Relaxed point defects in ZrSiO4 (I41/amd)

Each is one defect in a periodic cell, named by the atoms that it adds and removes. Nearby atoms may have rearranged, and its site needn't be the most stable one. Unless it was free, the lattice is the bulk crystal's, which may come from another functional.

One O vacancy (O63Si16Zr16, charge -1, atomic moments summing to 0.7 μB), loosely relaxed in HSE06:
95
Lattice="6.6236 -6.6236 5.9887 6.6236 6.6236 5.9887 -6.6236 -6.6236 5.9887" pbc="T T T"
O -1.236 -1.634 2.721
O 1.233 -1.631 2.721
Zr 3.288 1.659 3.735
Si -0.002 -1.654 3.767
O 3.308 -2.873 4.169
O 3.318 -0.434 4.172
O 0 -2.878 4.834
O -0.002 -0.448 4.855
Zr -0.001 -4.966 5.244
Si 3.31 -1.653 5.241
O -4.525 -4.972 5.655
O -2.092 -4.961 5.666
O 2.091 -4.962 5.665
O 4.522 -4.972 5.654
O 2.085 1.665 5.654
O 4.516 1.663 5.658
O 2.094 -1.653 6.322
O 4.528 -1.66 6.317
Si -3.313 -4.964 6.737
Si 3.311 -4.963 6.737
Zr 6.623 -1.674 6.743
Si 3.303 1.663 6.731
Zr -0.002 -1.64 6.76
Zr 6.623 5.09 6.788
O 6.623 -3.813 7.143
O 0 -6.169 7.164
O -0.001 -3.733 7.173
O 6.623 0.424 7.166
O 6.623 2.857 7.153
O -3.295 -6.176 7.815
O 3.294 -6.176 7.814
O -3.314 -3.743 7.808
O 3.313 -3.742 7.807
O 3.308 0.442 7.805
O 3.297 2.873 7.815
Si 6.623 -5.181 8.116
Zr -3.32 -8.273 8.217
Zr 3.318 -8.272 8.222
Si -0.001 -4.953 8.247
Zr 3.31 -1.653 8.238
Si 6.623 1.659 8.228
O 5.407 -1.658 8.646
O 7.838 -1.659 8.647
O -1.22 -8.265 8.663
O 1.218 -8.265 8.663
O -1.22 -1.612 8.675
O 1.218 -1.612 8.675
O -1.224 -4.952 9.313
O 1.223 -4.952 9.313
O 5.415 -5.015 9.282
O 7.831 -5.015 9.282
O 5.406 1.655 9.314
O 7.839 1.654 9.315
Si -0.001 -8.247 9.736
Zr 3.334 -4.965 9.724
Si 6.623 -1.66 9.724
Zr 3.31 1.662 9.727
Zr 9.935 1.662 9.723
Si -0.002 -1.614 9.759
O 3.331 -2.862 10.147
O 9.915 -2.862 10.147
O 3.338 -0.433 10.147
O 9.907 -0.432 10.147
O 3.312 -9.498 10.158
O 3.304 -7.056 10.161
O -0.001 -9.473 10.807
O -0.001 -7.041 10.82
O 6.623 -2.876 10.792
O -0.002 -2.848 10.794
O -0.002 -0.379 10.832
O 6.623 -0.436 10.795
Zr 0 -11.552 11.229
Si 3.311 -8.277 11.229
Zr 6.622 -4.964 11.174
Si 3.339 -1.648 11.232
Si 9.907 -1.648 11.231
Zr 0 -4.914 11.251
O 2.106 -4.961 11.646
O 4.537 -4.959 11.644
O 2.095 -8.284 12.306
O 4.527 -8.278 12.31
O 4.571 -1.654 12.291
O 8.676 -1.655 12.292
O 2.162 -1.631 12.326
O 11.081 -1.631 12.327
Si 3.319 -4.96 12.721
Zr 6.622 -1.654 12.734
O 6.623 -6.174 13.145
O 6.623 -3.737 13.14
O 3.314 -6.182 13.793
O 3.324 -3.749 13.804
Zr 3.311 -8.276 14.227
Si 6.622 -4.952 14.214
O 7.842 -4.95 15.289
O 5.403 -4.949 15.289

One O vacancy (O63Si16Zr16, charge -2, atomic moments summing to 1.2 μB), relaxed in HSE06:
95
Lattice="6.6236 -6.6236 5.9887 6.6236 6.6236 5.9887 -6.6236 -6.6236 5.9887" pbc="T T T"
O -1.257 -1.649 2.749
O 1.254 -1.649 2.748
Zr 3.288 1.658 3.743
Si -0.001 -1.66 3.766
O 3.316 -2.872 4.166
O 3.326 -0.435 4.174
O -0.001 -2.882 4.839
O -0.001 -0.454 4.855
Zr -0.001 -4.972 5.233
Si 3.316 -1.656 5.24
O -4.488 -4.948 5.625
O 4.487 -4.948 5.626
O -2.078 -4.966 5.673
O 2.076 -4.966 5.673
O 4.511 1.649 5.652
O 2.085 1.665 5.667
O 2.097 -1.658 6.313
O 4.525 -1.67 6.324
Si -3.308 -4.96 6.735
Si 3.306 -4.96 6.735
Zr -0.001 -1.651 6.748
Zr 6.623 -1.717 6.744
Si 3.309 1.661 6.733
Zr 6.623 5.49 6.878
O -0.001 -6.188 7.147
O 6.623 2.847 7.127
O 6.623 -3.875 7.159
O -0.001 -3.751 7.175
O 6.623 0.388 7.191
O -3.304 -6.174 7.814
O 3.302 -6.173 7.814
O -3.313 -3.742 7.811
O 3.31 -3.741 7.811
O 3.317 0.438 7.803
O 3.309 2.878 7.807
Si 6.623 -5.267 8.131
Zr -3.329 -8.27 8.227
Zr 3.326 -8.27 8.227
Si -0.001 -4.98 8.245
Zr 3.306 -1.654 8.237
Si 6.623 1.661 8.21
O -1.22 -1.628 8.641
O 1.218 -1.627 8.642
O -1.218 -8.275 8.662
O 1.217 -8.275 8.663
O 5.403 -1.691 8.656
O 7.842 -1.692 8.656
O -1.238 -5.006 9.288
O 1.237 -5.007 9.288
O 5.411 -4.999 9.314
O 7.835 -4.999 9.315
O 5.409 1.658 9.311
O 7.837 1.658 9.311
Si -0.001 -8.259 9.746
Zr 3.335 -4.966 9.731
Si -0.001 -1.678 9.734
Si 6.623 -1.675 9.726
Zr 3.313 1.666 9.724
Zr 9.933 1.666 9.725
O 3.334 -0.432 10.142
O 9.911 -0.432 10.142
O 3.306 -9.496 10.155
O 3.296 -7.059 10.163
O 3.292 -2.858 10.163
O 9.953 -2.858 10.163
O 0 -2.97 10.656
O -0.001 -9.477 10.823
O -0.001 -7.054 10.825
O 6.623 -2.875 10.812
O -0.001 -0.431 10.771
O 6.622 -0.445 10.788
Zr -0.001 -11.611 11.239
Si 3.305 -8.28 11.228
Zr 6.623 -4.971 11.173
Si 3.308 -1.635 11.24
Si 9.937 -1.634 11.24
Zr -0.001 -4.911 11.262
O 2.111 -4.975 11.64
O 4.537 -4.958 11.655
O 2.097 -8.294 12.313
O 4.524 -8.282 12.302
O 4.549 -1.662 12.293
O 8.697 -1.662 12.293
O 2.127 -1.565 12.335
O 11.118 -1.565 12.335
Si 3.313 -4.963 12.721
Zr 6.623 -1.663 12.733
O 6.623 -6.183 13.136
O 6.623 -3.743 13.145
O 3.305 -6.186 13.791
O 3.313 -3.746 13.796
Zr 3.316 -8.277 14.226
Si 6.623 -4.967 14.211
O 5.39 -4.97 15.265
O 7.856 -4.971 15.265

One O vacancy (O63Si16Zr16, charge -3, atomic moments summing to 0.5 μB), loosely relaxed in HSE06:
95
Lattice="6.6236 -6.6236 5.9887 6.6236 6.6236 5.9887 -6.6236 -6.6236 5.9887" pbc="T T T"
O -1.281 -1.697 2.755
O 1.279 -1.698 2.755
Si -0.001 -1.636 3.737
Zr 3.273 1.662 3.743
O 3.327 -2.871 4.168
O 3.324 -0.434 4.177
O -0.001 -2.862 4.832
O -0.001 -0.447 4.848
Zr -0.001 -4.957 5.228
Si 3.319 -1.656 5.24
O -4.47 -4.931 5.61
O 4.467 -4.93 5.61
O 4.508 1.642 5.649
O -2.07 -4.963 5.68
O 2.068 -4.963 5.68
O 2.085 1.667 5.677
O 2.098 -1.657 6.309
O 4.522 -1.669 6.329
Si -3.309 -4.956 6.735
Si 3.306 -4.955 6.735
Zr -0.001 -1.648 6.735
Si 3.312 1.659 6.734
Zr 6.623 -1.765 6.755
Zr 6.623 5.62 6.895
O -0.001 -6.186 7.143
O 6.623 2.8 7.11
O 6.623 -3.86 7.192
O -0.001 -3.749 7.174
O 6.623 0.348 7.208
O -3.307 -6.168 7.814
O 3.305 -6.168 7.814
O -3.31 -3.736 7.809
O 3.307 -3.736 7.809
O 3.325 0.433 7.8
O 3.313 2.877 7.806
Si 6.623 -5.325 8.124
Zr -3.34 -8.269 8.227
Zr 3.338 -8.268 8.227
Si -0.001 -4.98 8.245
Zr 3.305 -1.653 8.241
Si 6.623 1.633 8.207
O -1.22 -1.63 8.632
O 1.218 -1.63 8.632
O -1.218 -8.274 8.662
O 1.216 -8.273 8.662
O 5.397 -1.699 8.672
O 7.848 -1.699 8.673
O -1.245 -5.017 9.276
O 1.244 -5.017 9.276
O 5.404 -4.962 9.334
O 7.842 -4.962 9.335
O 5.409 1.654 9.313
O 7.837 1.654 9.313
Si -0.001 -8.256 9.75
Zr 3.349 -4.962 9.733
Si -0.001 -1.69 9.73
Si 6.623 -1.671 9.733
Zr 3.307 1.669 9.726
Zr 9.939 1.67 9.726
O 3.335 -0.429 10.143
O 9.911 -0.429 10.143
O 3.295 -9.495 10.157
O 3.298 -7.057 10.166
O 3.279 -2.853 10.17
O 9.967 -2.853 10.17
O -0.001 -3.007 10.609
O -0.002 -9.464 10.831
O -0.002 -7.044 10.819
O 6.622 -2.86 10.83
O -0.001 -0.442 10.753
O 6.622 -0.436 10.788
Si 3.302 -8.279 11.228
Zr 6.622 -4.962 11.159
Si 3.301 -1.628 11.244
Si 9.945 -1.628 11.244
Zr -0.001 -11.641 11.267
Zr -0.001 -4.921 11.262
O 2.114 -4.982 11.638
O 4.537 -4.957 11.666
O 2.099 -8.293 12.317
O 4.524 -8.281 12.298
O 4.546 -1.66 12.292
O 8.699 -1.659 12.292
O 2.122 -1.551 12.338
O 11.123 -1.551 12.338
Si 3.31 -4.965 12.723
Zr 6.623 -1.66 12.737
O 6.623 -6.185 13.127
O 6.623 -3.741 13.149
O 3.297 -6.19 13.789
O 3.309 -3.747 13.795
Zr 3.316 -8.277 14.229
Si 6.623 -4.973 14.209
O 5.378 -4.984 15.243
O 7.868 -4.984 15.242

One O vacancy (O63Si16Zr16, charge -4), relaxed in HSE06:
95
Lattice="6.6236 -6.6236 5.9887 6.6236 6.6236 5.9887 -6.6236 -6.6236 5.9887" pbc="T T T"
Zr -0.001 -0.981 0.926
O -1.286 -1.714 2.761
O 1.284 -1.715 2.761
Si -0.001 -1.625 3.733
Zr 3.259 1.662 3.741
O 3.314 -2.859 4.155
O 3.322 -0.428 4.181
O -0.001 -2.857 4.832
O -0.001 -0.448 4.855
Zr -0.001 -4.952 5.226
Si 3.316 -1.655 5.237
O -4.432 -4.879 5.576
O 4.43 -4.878 5.576
O 4.51 1.642 5.646
O -2.052 -4.964 5.692
O 2.05 -4.964 5.693
O 2.088 1.668 5.682
O 2.096 -1.658 6.308
O 4.515 -1.674 6.326
Si -3.309 -4.953 6.731
Si 3.306 -4.953 6.731
Zr -0.001 -1.642 6.735
Si 3.317 1.657 6.733
Zr 6.622 -1.794 6.75
O -0.001 -6.187 7.149
O 6.623 2.786 7.107
O 6.623 -3.832 7.221
O -0.001 -3.744 7.178
O 6.623 0.334 7.213
O -3.293 -6.168 7.81
O 3.292 -6.167 7.81
O -3.315 -3.735 7.811
O 3.312 -3.735 7.811
O 3.336 0.427 7.79
O 3.319 2.878 7.799
Si 6.623 -5.392 8.084
Zr -3.344 -8.266 8.222
Zr 3.342 -8.266 8.222
Si -0.001 -4.978 8.246
Zr 3.309 -1.652 8.24
Si 6.623 1.621 8.205
O -1.22 -1.625 8.636
O 1.219 -1.625 8.637
O -1.218 -8.279 8.662
O 1.216 -8.279 8.662
O 5.392 -1.696 8.682
O 7.853 -1.696 8.682
O -1.246 -5.011 9.275
O 1.245 -5.012 9.275
O 5.407 -4.971 9.347
O 7.839 -4.97 9.348
O 7.836 1.65 9.311
O 5.41 1.65 9.31
Zr 3.364 -4.961 9.729
Si -0.001 -1.686 9.737
Si 6.622 -1.667 9.734
Zr 3.297 1.679 9.722
Zr 9.948 1.679 9.722
Si -0.001 -8.263 9.752
O 3.308 -9.482 10.144
O 3.334 -0.428 10.143
O 9.912 -0.428 10.143
O 3.3 -7.052 10.17
O 3.28 -2.852 10.17
O 9.965 -2.852 10.17
O -0.001 -3.007 10.608
O -0.002 -9.466 10.83
O -0.001 -7.036 10.803
O 6.623 -2.855 10.832
O -0.001 -0.444 10.761
O 6.622 -0.432 10.788
Si 3.306 -8.278 11.225
Zr 6.623 -4.958 11.152
Si 3.304 -1.627 11.243
Si 9.941 -1.627 11.243
Zr 0 -4.926 11.259
Zr -0.001 -11.681 11.401
O 2.112 -4.982 11.634
O 4.535 -4.956 11.67
O 2.106 -8.299 12.315
O 4.526 -8.282 12.297
O 4.553 -1.66 12.284
O 8.692 -1.659 12.285
O 2.131 -1.561 12.339
O 11.114 -1.561 12.339
Si 3.305 -4.967 12.721
Zr 6.622 -1.661 12.739
O 6.623 -6.185 13.127
O 6.623 -3.74 13.151
O 3.287 -6.197 13.779
O 3.303 -3.746 13.787
Zr 3.313 -8.276 14.229
Si 6.623 -4.974 14.217
O 5.359 -4.989 15.217
O 7.887 -4.99 15.217
